Relaxed point defects in RbGaH3 (P-1)

Each is one defect in a periodic cell, named by the atoms that it adds and removes. Nearby atoms may have rearranged, and its site needn't be the most stable one. Unless it was free, the lattice is the bulk crystal's, which may come from another functional.

One Ga vacancy (Ga11H36Rb12, net moment 1 μB), relaxed in r2SCAN:
59
Lattice="-0.8492 8.2662 6.0117 9.7126 5.7307 0.0192 10.2856 14.8283 -6.6864" pbc="T T T"
H 16.812 19.295 -5.827
Rb 11.182 16.486 -5.569
H 9.166 12.449 -4.975
H 13.631 18.26 -4.56
H 18.503 20.712 -4.581
Ga 12.887 13.525 -4.486
H 13.615 14.97 -4.515
Ga 17.788 19.267 -4.525
H 13.682 17.63 -4.127
H 11.382 19.896 -3.197
H 11.29 17.266 -2.891
H 15.731 23.013 -2.823
H 6.228 11.537 -2.489
Ga 6.892 13.013 -2.475
Ga 11.772 13.106 -2.343
H 11.003 11.698 -2.153
Ga 11.301 18.688 -2.185
H 15.441 19.732 -1.979
H 10.754 14.234 -1.851
Rb 13.381 21.641 -1.86
H 5.994 8.12 -1.719
Rb 8.623 16.037 -1.718
Rb 13.594 15.862 -1.509
Rb 3.954 4.51 -1.433
Rb 8.588 10.109 -1.432
H 9.959 18.79 -1.354
H 17.231 24.459 -1.421
H 7.854 12.958 -1.17
H 12.538 18.724 -1.177
H 12.826 13.054 -1.111
H 8.136 7.055 -0.98
H 11.068 21.841 0.225
H 6.288 16.111 0.403
H 11.343 16.068 0.514
H 6.417 10.344 0.583
Rb 15.142 24.69 0.575
Rb 5.592 13.173 0.869
Rb 10.495 13.105 0.971
Rb 5.738 7.297 1.063
H 8.544 15.25 1.114
H 13.143 20.723 1.082
H 3.706 9.203 1.332
Rb 10.344 18.722 1.293
H 8.504 9.265 1.439
Ga 7.304 16.093 1.668
H 7.804 17.627 1.728
Ga 12.32 15.986 1.81
H 13.008 17.448 1.802
Ga 7.347 10.273 1.913
H 8.031 11.735 1.947
H 5.611 13.909 3.763
Ga 6.277 15.375 3.763
Ga 6.069 9.671 3.912
Ga 1.375 9.799 3.851
H 10.289 14.128 3.929
H 4.891 10.664 4.309
H 10.044 16.687 4.278
Rb 8.096 12.386 4.9
H 2.309 9.729 5.182
